Relaxed structures from a DFT study of CH3N(C)CH2CH2NCH2 adsorbed on Al/Ni-terminated NiAl(110)

They can include metastable forms and reference structures, such as a clean host or a free molecule. Learned potentials proposed many of the starting structures, and made any amorphous part.

A slab (Al32C5H9N2Ni32), relaxed in rev-vdW-DF2 with the first 32 atoms held:
80
Lattice="9.9787 0 0 -3.3262 9.408 0 0 0 22.5" pbc="T T F"
Ni 0 0 6
Al 2.495 0 6
Ni 4.989 0 6
Al 7.484 0 6
Al -0.832 2.352 6
Ni 1.663 2.352 6
Al 4.158 2.352 6
Ni 6.652 2.352 6
Ni -1.663 4.704 6
Al 0.832 4.704 6
Ni 3.326 4.704 6
Al 5.821 4.704 6
Al -2.495 7.056 6
Ni 0 7.056 6
Al 2.495 7.056 6
Ni 4.989 7.056 6
Al 0.832 1.176 8.037
Ni 3.326 1.176 8.037
Al 5.821 1.176 8.037
Ni 8.316 1.176 8.037
Ni 0 3.528 8.037
Al 2.495 3.528 8.037
Ni 4.989 3.528 8.037
Al 7.484 3.528 8.037
Al -0.832 5.88 8.037
Ni 1.663 5.88 8.037
Al 4.158 5.88 8.037
Ni 6.653 5.88 8.037
Ni -1.663 8.232 8.037
Al 0.832 8.232 8.037
Ni 3.326 8.232 8.037
Al 5.821 8.232 8.037
Al 7.455 0.001 10.027
Al -0.832 2.352 10.032
Ni 6.647 2.358 10.03
Ni -1.627 4.71 10.016
Al 0.855 4.705 10.035
Al 5.844 4.736 10.03
Al -2.491 7.049 10.026
Ni 4.978 7.075 10.015
Ni 6.636 9.382 10.024
Ni 4.929 0.006 10.132
Ni 1.699 2.349 10.105
Al 4.151 2.339 10.143
Ni 3.343 4.652 10.132
Al 2.502 7.048 10.059
Ni 0.021 7.068 10.054
Al -0.851 9.395 10.053
Ni 8.232 1.181 11.95
Ni 0.029 3.548 11.955
Ni 5.176 3.635 12.005
Ni 1.678 5.841 11.992
Ni 6.692 5.93 11.975
Ni 3.321 8.284 11.991
Al 0.65 1.187 12.069
Al 5.797 1.257 12.133
Al 7.571 3.573 12.128
Al -0.809 5.873 12.147
Al 4.181 5.923 12.146
Ni -1.779 8.222 12.054
Al 0.904 8.132 12.225
Al 5.759 8.242 12.153
Ni 3.07 0.887 12.252
Al 2.489 3.505 12.265
C -0.733 8.891 13.435
N 3.277 2.359 13.631
C 4.725 2.616 13.706
H 5.246 1.751 14.198
H 4.967 3.458 14.388
N -0.907 9.002 14.76
H 1.587 2.112 14.862
C 2.688 2.059 14.941
H -2.338 7.484 14.893
H 4.189 0.535 15.371
C -2.072 8.41 15.416
H -2.942 9.094 15.371
C 3.1 0.675 15.477
H 3.01 2.829 15.668
H 2.854 0.594 16.546
H -1.833 8.197 16.468

A slab (Al32C5H9N2Ni32), relaxed in rev-vdW-DF2 with the first 32 atoms held:
80
Lattice="9.9787 0 0 -3.3262 9.408 0 0 0 22.5" pbc="T T F"
Ni 0 0 6
Al 2.495 0 6
Ni 4.989 0 6
Al 7.484 0 6
Al -0.832 2.352 6
Ni 1.663 2.352 6
Al 4.158 2.352 6
Ni 6.652 2.352 6
Ni -1.663 4.704 6
Al 0.832 4.704 6
Ni 3.326 4.704 6
Al 5.821 4.704 6
Al -2.495 7.056 6
Ni 0 7.056 6
Al 2.495 7.056 6
Ni 4.989 7.056 6
Al 0.832 1.176 8.037
Ni 3.326 1.176 8.037
Al 5.821 1.176 8.037
Ni 8.316 1.176 8.037
Ni 0 3.528 8.037
Al 2.495 3.528 8.037
Ni 4.989 3.528 8.037
Al 7.484 3.528 8.037
Al -0.832 5.88 8.037
Ni 1.663 5.88 8.037
Al 4.158 5.88 8.037
Ni 6.653 5.88 8.037
Ni -1.663 8.232 8.037
Al 0.832 8.232 8.037
Ni 3.326 8.232 8.037
Al 5.821 8.232 8.037
Al -0.815 2.338 10.037
Ni 6.662 2.35 10.01
Al 4.169 2.361 10.023
Ni -1.636 4.684 10.039
Al 5.825 4.697 10.048
Al 7.484 7.031 10.018
Ni 4.97 7.062 10.044
Ni -3.311 9.391 10.024
Al 4.16 9.406 10.039
Al 2.488 0.014 10.056
Ni 1.682 2.394 10.067
Al 0.842 4.72 10.101
Ni 3.295 4.708 10.069
Ni 0.019 7.056 10.094
Al 2.486 7.052 10.116
Ni 1.648 9.379 10.087
Ni -1.696 8.174 11.945
Ni 3.353 1.246 11.964
Ni 8.343 1.166 11.952
Ni 4.995 3.496 11.979
Ni 6.694 5.856 11.973
Ni 3.481 8.21 12.044
Al 5.854 1.17 12.101
Ni -0.071 3.421 12.094
Al 7.459 3.496 12.149
Al -0.843 5.829 12.096
Al 4.271 5.834 12.122
Al 0.863 1.13 12.153
Al 2.508 3.557 12.184
Al 5.877 8.22 12.154
Al 0.703 8.328 12.219
Ni 1.834 6.047 12.354
C 0.922 4.587 13.254
N 1.526 7.51 13.742
C 2.825 8.165 13.923
H 2.697 9.144 14.428
N 0.806 4.605 14.611
H 3.51 7.565 14.55
H -0.436 2.929 14.746
H -0.184 6.982 14.851
C 0.913 7.042 14.982
H 2.541 5.628 15.198
C -0.258 3.868 15.286
H -1.205 4.443 15.291
C 1.453 5.66 15.387
H 1.118 7.776 15.782
H 0.039 3.656 16.323
H 1.278 5.467 16.454

A slab (Al32C5H9N2Ni32), relaxed in rev-vdW-DF2 with the first 32 atoms held:
80
Lattice="9.9787 0 0 -3.3262 9.408 0 0 0 22.5" pbc="T T F"
Ni 0 0 6
Al 2.495 0 6
Ni 4.989 0 6
Al 7.484 0 6
Al -0.832 2.352 6
Ni 1.663 2.352 6
Al 4.158 2.352 6
Ni 6.652 2.352 6
Ni -1.663 4.704 6
Al 0.832 4.704 6
Ni 3.326 4.704 6
Al 5.821 4.704 6
Al -2.495 7.056 6
Ni 0 7.056 6
Al 2.495 7.056 6
Ni 4.989 7.056 6
Al 0.832 1.176 8.037
Ni 3.326 1.176 8.037
Al 5.821 1.176 8.037
Ni 8.316 1.176 8.037
Ni 0 3.528 8.037
Al 2.495 3.528 8.037
Ni 4.989 3.528 8.037
Al 7.484 3.528 8.037
Al -0.832 5.88 8.037
Ni 1.663 5.88 8.037
Al 4.158 5.88 8.037
Ni 6.653 5.88 8.037
Ni -1.663 8.232 8.037
Al 0.832 8.232 8.037
Ni 3.326 8.232 8.037
Al 5.821 8.232 8.037
Ni 4.998 0.035 10.009
Al 4.145 2.37 10.019
Al -2.486 7.035 10.015
Ni 0.003 7.04 10.03
Al 2.511 7.091 10.043
Ni 5.007 7.069 10.023
Al -0.814 9.396 10.03
Ni 6.656 9.37 9.994
Al 7.489 0.023 10.053
Al 9.128 2.323 10.052
Ni 1.646 2.368 10.096
Ni 6.645 2.399 10.06
Ni 3.262 4.716 10.11
Al 5.788 4.726 10.054
Ni 8.318 4.66 10.126
Al 0.811 4.678 10.15
Ni 3.35 1.213 11.945
Ni -1.637 8.14 11.944
Ni 4.902 3.531 11.963
Ni 6.683 5.936 11.968
Ni 1.676 6.095 12.02
Ni 3.357 8.308 11.987
Al 0.915 0.968 12.055
Ni 8.353 1.112 12.079
Al 5.807 1.202 12.146
Al -0.761 5.877 12.135
Al 4.171 5.928 12.146
Al 0.838 8.333 12.12
Ni -0.05 3.096 12.164
Al 2.485 3.531 12.237
Al 7.301 3.619 12.207
Al 5.831 8.209 12.175
C 8.539 2.656 13.379
N 1.177 3.839 13.624
C 0.794 5.26 13.7
H -0.212 5.348 14.198
H 1.451 5.843 14.376
H 0.387 1.177 14.568
N 8.784 2.52 14.694
C 1.211 3.159 14.933
C 0.119 2.085 15.139
H 2.185 2.65 15.065
H 6.9 3.251 15.222
C 7.846 2.99 15.71
H 1.128 3.924 15.723
H 0.078 1.805 16.204
H 8.238 3.882 16.23
H 7.667 2.198 16.455

A slab (Al32C5H9N2Ni32), relaxed in rev-vdW-DF2 with the first 32 atoms held:
80
Lattice="9.9787 0 0 -3.3262 9.408 0 0 0 22.5" pbc="T T F"
Ni 0 0 6
Al 2.495 0 6
Ni 4.989 0 6
Al 7.484 0 6
Al -0.832 2.352 6
Ni 1.663 2.352 6
Al 4.158 2.352 6
Ni 6.652 2.352 6
Ni -1.663 4.704 6
Al 0.832 4.704 6
Ni 3.326 4.704 6
Al 5.821 4.704 6
Al -2.495 7.056 6
Ni 0 7.056 6
Al 2.495 7.056 6
Ni 4.989 7.056 6
Al 0.832 1.176 8.037
Ni 3.326 1.176 8.037
Al 5.821 1.176 8.037
Ni 8.316 1.176 8.037
Ni 0 3.528 8.037
Al 2.495 3.528 8.037
Ni 4.989 3.528 8.037
Al 7.484 3.528 8.037
Al -0.832 5.88 8.037
Ni 1.663 5.88 8.037
Al 4.158 5.88 8.037
Ni 6.653 5.88 8.037
Ni -1.663 8.232 8.037
Al 0.832 8.232 8.037
Ni 3.326 8.232 8.037
Al 5.821 8.232 8.037
Al 0.841 4.7 10.031
Al 5.834 4.73 10.029
Ni -1.643 4.753 10.002
Ni -0.016 7.049 10.012
Al 2.478 7.02 10.034
Al -2.503 7.085 10.029
Ni 4.978 7.075 10.024
Al 7.473 0.022 10.126
Ni 9.927 0.018 10.082
Ni 1.687 2.342 10.057
Al 4.152 2.32 10.056
Al -0.826 2.381 10.056
Ni 6.629 2.355 10.093
Ni 3.337 4.641 10.052
Al -0.845 9.397 10.065
Ni 1.681 9.4 10.123
Ni 5.071 3.548 12.007
Ni 0.048 3.605 11.988
Ni 1.647 5.812 11.981
Ni 6.662 5.971 11.956
Ni 3.3 8.029 12.015
Ni -1.755 8.229 11.995
Ni 3.23 1.095 12.122
Ni 8.368 1.429 12.087
Al 7.526 3.68 12.071
Al 4.173 5.806 12.111
Al 0.781 8.172 12.133
Al 5.82 1.144 12.16
Al 0.784 1.197 12.171
Al 2.512 3.499 12.202
Al -0.834 5.921 12.19
Al 5.724 8.249 12.173
C 4.242 2.316 13.217
N 7.028 0.872 13.621
C 4.048 8.849 13.736
H 5.039 8.743 14.251
H 3.358 8.295 14.409
N 4.529 2.165 14.537
H 6.099 3.518 14.489
C 6.922 1.529 14.94
H 2.762 1.165 15.032
C 5.828 2.614 15.053
H 4.228 0.182 15.243
H 7.884 1.993 15.231
C 3.808 1.199 15.36
H 6.709 0.74 15.685
H 5.724 2.886 16.116
H 3.868 1.494 16.418

A slab (Al32C5H9N2Ni32), relaxed in rev-vdW-DF2 with the first 32 atoms held:
80
Lattice="9.9787 0 0 -3.3262 9.408 0 0 0 22.5" pbc="T T F"
Ni 0 0 6
Al 2.495 0 6
Ni 4.989 0 6
Al 7.484 0 6
Al -0.832 2.352 6
Ni 1.663 2.352 6
Al 4.158 2.352 6
Ni 6.652 2.352 6
Ni -1.663 4.704 6
Al 0.832 4.704 6
Ni 3.326 4.704 6
Al 5.821 4.704 6
Al -2.495 7.056 6
Ni 0 7.056 6
Al 2.495 7.056 6
Ni 4.989 7.056 6
Al 0.832 1.176 8.037
Ni 3.326 1.176 8.037
Al 5.821 1.176 8.037
Ni 8.316 1.176 8.037
Ni 0 3.528 8.037
Al 2.495 3.528 8.037
Ni 4.989 3.528 8.037
Al 7.484 3.528 8.037
Al -0.832 5.88 8.037
Ni 1.663 5.88 8.037
Al 4.158 5.88 8.037
Ni 6.653 5.88 8.037
Ni -1.663 8.232 8.037
Al 0.832 8.232 8.037
Ni 3.326 8.232 8.037
Al 5.821 8.232 8.037
Al 7.484 0.003 10.023
Ni 1.655 2.372 10.022
Al 0.822 4.727 10.04
Ni 3.33 4.698 10.013
Al 5.828 4.691 10.044
Al -2.491 7.05 10.035
Al 2.485 7.049 10.04
Ni 4.996 7.05 10.032
Ni 6.632 9.404 10.035
Al 2.503 0.018 10.057
Al 4.155 2.335 10.069
Ni 6.639 2.316 10.094
Al 9.128 2.366 10.052
Ni -1.666 4.717 10.054
Ni -0.002 7.092 10.065
Ni 5.005 -0.001 10.197
Ni -1.673 8.222 11.943
Ni 3.097 1.317 12.015
Ni 4.998 3.536 11.967
Ni -0.024 3.588 11.964
Ni 1.639 5.891 11.979
Ni 6.662 5.864 11.975
Ni 3.451 8.16 11.956
Al 0.738 1.217 12.093
Ni 8.276 1.203 12.078
Al 2.448 3.609 12.139
Al 4.164 5.839 12.135
Al 5.892 8.191 12.136
Al 7.463 3.533 12.181
Al -0.83 5.912 12.199
Al 5.728 1.135 12.345
Al 0.885 8.243 12.295
C 4.267 9.302 13.242
N 4.681 0.121 13.799
C 3.454 0.943 13.912
H 2.653 0.376 14.421
H 3.649 1.863 14.491
H 3.132 7.465 14.6
N 4.168 9.266 14.582
H 8.944 1.315 14.95
C 1.785 9.08 15.143
C 3.15 8.4 15.18
C 8.032 0.927 15.421
H 7.314 1.764 15.51
H 1.032 8.378 15.551
H 5.116 0.556 15.811
H 3.421 8.176 16.225
H 8.254 0.534 16.423
